Relaxed structures: Pm-3m KMgF3(100) on P-4m2 Ga2AsP(001) [zincblende (100)]

2 cells of KMgF3(100) on 2 of Ga2AsP(001), with [01-1] along [110]; the film is strained by −1.0% and −1.0% in the plane and +0.8% along its normal. The learned potential PET-MAD placed the film on the substrate, for up to three pairs of terminations. DFT then relaxed up to 6 Å on each side of the interface, with the rest of the substrate held and the rest of the film rigid, and the same atoms of each slab alone.

The interface (8 As, 30 F, 16 Ga, 10 K, 10 Mg and 8 P atoms), relaxed in r2SCAN+rVV10:
82
Lattice="3.9122 3.9122 0 -3.9122 3.9122 0 0 0 53.76" pbc="T T F"
Ga -1.956 3.915 6.657
As 0.32 3.918 6.77
As 3.59 3.916 6.776
Ga -0.001 1.961 8.299
Ga 0.001 5.872 8.302
P -1.954 1.963 9.675
P -1.957 5.862 9.675
Ga -1.956 3.912 11.006
Ga 1.956 3.912 11.006
As 0 0 12.445
As 0 3.912 12.445
Ga 0 1.956 13.884
Ga 0 5.868 13.884
P -1.956 1.956 15.226
P 1.956 1.956 15.226
Ga -1.956 3.912 16.567
Ga 1.956 3.912 16.567
As 0 0 18.006
As 0 3.912 18.006
Ga 0 1.956 19.445
Ga 0 5.868 19.445
P -1.956 1.956 20.787
P 1.956 1.956 20.787
Ga -1.956 3.912 22.128
Ga 1.956 3.912 22.119
As 0.006 3.909 23.555
As 3.905 3.909 23.555
Ga -0.001 1.953 25
Ga -0.001 5.865 25
P -1.957 2.17 26.388
P -1.957 5.646 26.387
Ga 1.954 3.908 26.836
F 1.946 3.908 28.872
Mg -1.966 2.033 29.191
F -0.01 1.95 29.212
Mg -1.966 5.782 29.191
F -0.01 5.864 29.212
F -1.966 3.907 29.413
F 1.946 2.071 31.169
K -0.015 3.907 31.172
K 3.907 3.906 31.173
F 1.946 5.742 31.169
F -1.966 3.906 33.121
F -0.011 1.949 33.167
Mg 1.945 1.959 33.164
F 1.944 3.906 33.217
F -0.011 5.863 33.166
Mg 1.945 5.853 33.164
F 1.945 1.95 35.161
K -0.011 3.906 35.161
K 3.901 3.906 35.161
F 1.945 5.862 35.161
F -0.011 1.95 37.151
Mg 1.945 1.95 37.151
F -1.967 3.906 37.151
F 1.945 3.906 37.151
F -0.011 5.862 37.151
Mg 1.945 5.862 37.151
F 1.945 1.95 39.141
K -0.011 3.906 39.141
K 3.901 3.906 39.141
F 1.945 5.862 39.141
F -0.011 1.95 41.131
Mg 1.945 1.95 41.131
F -1.967 3.906 41.131
F 1.945 3.906 41.131
F -0.011 5.862 41.131
Mg 1.945 5.862 41.131
F 1.943 1.95 43.126
K -0.014 3.903 43.117
K 3.898 3.903 43.117
F 1.944 5.862 43.126
Mg 1.942 1.95 45.129
F -0.014 1.95 45.114
F -1.968 3.906 45.115
F 1.944 3.906 45.115
F -0.013 5.862 45.114
Mg 1.942 5.862 45.129
F 1.942 1.95 47.12
K -0.012 3.905 47.054
K 3.9 3.905 47.054
F 1.942 5.862 47.12

The strained slab of Pm-3m KMgF3(100) alone (30 F, 10 K and 10 Mg atoms), relaxed in r2SCAN+rVV10:
50
Lattice="3.9122 3.9122 0 -3.9122 3.9122 0 0 0 32" pbc="T T F"
F -0.019 1.946 7.001
F -1.977 3.902 7.001
F 1.935 3.903 6.998
F -0.018 5.859 6.997
Mg 1.938 1.947 7.115
Mg 1.937 5.858 7.115
K -0.018 3.903 9.006
K 3.896 3.9 9.003
F 1.936 1.948 9.063
F 1.939 5.858 9.062
F -0.017 1.952 11.046
F -1.98 3.902 11.047
F 1.945 3.903 11.048
F -0.016 5.854 11.045
Mg 1.939 1.948 11.055
Mg 1.94 5.859 11.056
F 1.94 1.947 13.044
K -0.016 3.903 13.044
K 3.897 3.903 13.044
F 1.94 5.859 13.044
F -0.016 1.947 15.034
Mg 1.94 1.947 15.034
F -1.972 3.903 15.034
F 1.94 3.903 15.034
F -0.016 5.859 15.034
Mg 1.94 5.859 15.034
F 1.94 1.947 17.024
K -0.016 3.903 17.024
K 3.897 3.903 17.024
F 1.94 5.859 17.024
F -0.016 1.947 19.014
Mg 1.94 1.947 19.014
F -1.972 3.903 19.014
F 1.94 3.903 19.014
F -0.016 5.859 19.014
Mg 1.94 5.859 19.014
F 1.939 1.947 21.009
K -0.019 3.9 21
K 3.894 3.9 21
F 1.939 5.859 21.009
F -0.018 1.947 22.998
Mg 1.938 1.947 23.012
F -1.973 3.903 22.998
F 1.939 3.903 22.998
F -0.018 5.859 22.998
Mg 1.938 5.859 23.012
K -0.017 3.902 24.938
K 3.895 3.902 24.938
F 1.937 1.947 25.003
F 1.938 5.859 25.003

The interface (8 As, 30 F, 16 Ga, 10 K, 10 Mg and 8 P atoms), relaxed in r2SCAN+rVV10:
82
Lattice="3.9122 3.9122 0 -3.9122 3.9122 0 0 0 53.76" pbc="T T F"
Ga -0.003 5.868 6.624
P -1.734 1.958 6.738
P 1.727 1.96 6.741
Ga -1.958 3.914 8.167
Ga 1.952 3.914 8.17
As -0.003 0.003 9.63
As -0.002 3.91 9.631
Ga 0 1.956 11.054
Ga 0 5.868 11.054
P -1.956 1.956 12.396
P 1.956 1.956 12.396
Ga -1.956 3.912 13.737
Ga 1.956 3.912 13.737
As 0 0 15.177
As 0 3.912 15.177
Ga 0 1.956 16.616
Ga 0 5.868 16.616
P -1.956 1.956 17.957
P 1.956 1.956 17.957
Ga -1.956 3.912 19.299
Ga 1.956 3.912 19.299
As 0 0 20.738
As 0 3.912 20.738
Ga 0 1.956 22.162
Ga 0 5.868 22.179
P -1.942 1.955 23.507
P 1.941 1.955 23.506
Ga -1.955 3.911 24.856
Ga 1.957 3.91 24.856
As 0.001 4.219 26.347
As 0.001 7.513 26.346
Ga 0.001 1.954 26.817
F 0.004 1.952 28.883
Mg 0.003 3.98 29.235
Mg 0.003 7.748 29.234
F -1.953 3.906 29.25
F 1.959 3.909 29.25
F 0.002 5.864 29.434
F 0.003 0.117 31.206
F 0.003 3.785 31.206
K -1.945 5.863 31.207
K 1.951 5.863 31.206
Mg 0.003 0.004 33.203
F -1.953 3.906 33.201
Mg 0.004 3.897 33.203
F 1.96 3.907 33.201
F 0.003 5.863 33.154
F 0.004 1.95 33.252
F 0.004 3.906 35.198
K -1.952 5.862 35.198
K 1.96 5.862 35.198
F 0.004 7.818 35.198
F 0.004 1.95 37.188
F -1.953 3.906 37.188
Mg 0.004 3.906 37.188
F 1.96 3.906 37.188
F 0.004 5.862 37.188
Mg 0.004 7.818 37.188
F 0.004 3.906 39.177
K -1.952 5.862 39.177
K 1.96 5.862 39.177
F 0.004 7.818 39.177
F 0.004 1.95 41.167
F -1.953 3.906 41.167
Mg 0.004 3.906 41.167
F 1.96 3.906 41.167
F 0.004 5.862 41.167
Mg 0.004 7.818 41.167
F 0.002 3.906 43.163
K -1.955 5.859 43.153
K 1.957 5.859 43.153
F 0.002 7.818 43.163
F 0.002 1.95 45.151
F -1.955 3.906 45.151
Mg 0.001 3.906 45.165
F 1.957 3.906 45.151
F 0.002 5.862 45.151
Mg 0.001 7.818 45.165
K -1.954 5.861 47.091
K 1.959 5.861 47.091
F 0.001 3.906 47.156
F 0.001 7.819 47.156

The interface (8 As, 30 F, 16 Ga, 10 K, 10 Mg and 8 P atoms), relaxed in r2SCAN+rVV10:
82
Lattice="3.9122 3.9122 0 -3.9122 3.9122 0 0 0 53.76" pbc="T T F"
Ga -1.956 3.915 6.58
As 0.32 3.918 6.693
As 3.59 3.916 6.699
Ga -0.001 1.961 8.222
Ga 0.001 5.872 8.225
P -1.954 1.963 9.599
P -1.957 5.862 9.599
Ga -1.956 3.912 10.93
Ga 1.956 3.912 10.93
As 0 0 12.369
As 0 3.912 12.369
Ga 0 1.956 13.808
Ga 0 5.868 13.808
P -1.956 1.956 15.149
P 1.956 1.956 15.149
Ga -1.956 3.912 16.491
Ga 1.956 3.912 16.491
As 0 0 17.93
As 0 3.912 17.93
Ga 0 1.956 19.369
Ga 0 5.868 19.369
P -1.956 1.956 20.71
P 1.956 1.956 20.71
Ga -1.957 3.912 22.053
Ga 1.955 3.912 22.057
As -3.909 3.912 23.489
As -0.005 3.912 23.491
Ga -0.002 1.954 24.932
Ga -0.003 5.87 24.932
P -1.959 2.165 26.342
P -1.959 5.658 26.343
Ga 1.952 3.911 26.859
F 1.939 3.911 28.994
K -0.02 1.96 29.181
K -0.017 5.866 29.184
F -1.979 3.911 29.263
F 1.936 1.975 31.182
Mg -1.976 3.912 31.166
F 0 3.912 31.174
Mg 1.937 3.911 31.197
F 3.872 3.911 31.177
F 1.937 5.848 31.183
K -0.02 1.954 33.177
F -1.976 3.911 33.169
F 1.935 3.911 33.185
K -0.019 5.867 33.178
F 1.935 1.955 35.173
Mg -1.977 3.911 35.173
F -0.021 3.911 35.173
Mg 1.935 3.911 35.173
F 3.891 3.911 35.173
F 1.935 5.867 35.173
K -0.021 1.955 37.163
F -1.977 3.911 37.163
F 1.935 3.911 37.163
K -0.021 5.867 37.163
F 1.935 1.955 39.153
Mg -1.977 3.911 39.153
F -0.021 3.911 39.153
Mg 1.935 3.911 39.153
F 3.891 3.911 39.153
F 1.935 5.867 39.153
K -0.021 1.955 41.143
F -1.977 3.911 41.143
F 1.935 3.911 41.143
K -0.021 5.867 41.143
F 1.932 1.956 43.141
Mg -1.976 3.913 43.132
F -0.021 3.911 43.142
Mg 1.936 3.913 43.132
F 3.891 3.911 43.142
F 1.932 5.868 43.141
F -1.979 3.911 45.123
F 1.933 3.911 45.123
K -0.023 1.954 45.179
K -0.023 5.867 45.179
Mg -1.98 3.911 47.07
Mg 1.932 3.911 47.07
F 1.93 1.954 47.188
F -0.025 3.911 47.184
F 3.888 3.911 47.184
F 1.93 5.867 47.188

The strained slab of Pm-3m KMgF3(100) alone (30 F, 10 K and 10 Mg atoms), relaxed in r2SCAN+rVV10:
50
Lattice="3.9122 3.9122 0 -3.9122 3.9122 0 0 0 32" pbc="T T F"
F -1.983 3.91 6.999
F 1.929 3.91 6.999
K -0.027 1.953 7.063
K -0.027 5.864 7.066
F 1.925 1.954 9.004
Mg -1.983 3.91 8.982
F -0.027 3.914 9.003
Mg 1.929 3.91 8.982
F 3.886 3.906 9.003
F 1.933 5.866 9.003
K -0.025 1.953 10.998
F -1.982 3.91 10.989
F 1.931 3.91 10.989
K -0.025 5.865 11
F 1.931 1.953 12.986
Mg -1.981 3.909 12.986
F -0.025 3.909 12.986
Mg 1.931 3.909 12.986
F 3.888 3.909 12.986
F 1.931 5.866 12.986
K -0.025 1.953 14.976
F -1.981 3.909 14.976
F 1.931 3.909 14.976
K -0.025 5.866 14.976
F 1.931 1.953 16.966
Mg -1.981 3.909 16.966
F -0.025 3.909 16.966
Mg 1.931 3.909 16.966
F 3.888 3.909 16.966
F 1.931 5.866 16.966
K -0.025 1.953 18.956
F -1.981 3.909 18.956
F 1.931 3.909 18.956
K -0.025 5.866 18.956
Mg -1.98 3.912 20.945
Mg 1.932 3.912 20.945
F 1.929 1.955 20.954
F -0.025 3.91 20.956
F 3.887 3.91 20.956
F 1.929 5.867 20.954
F -1.983 3.91 22.937
F 1.929 3.91 22.937
K -0.026 1.953 22.993
K -0.026 5.865 22.993
Mg -1.984 3.91 24.883
Mg 1.928 3.91 24.883
F 1.926 1.953 25.001
F -0.028 3.91 24.997
F 3.884 3.91 24.997
F 1.926 5.865 25.001
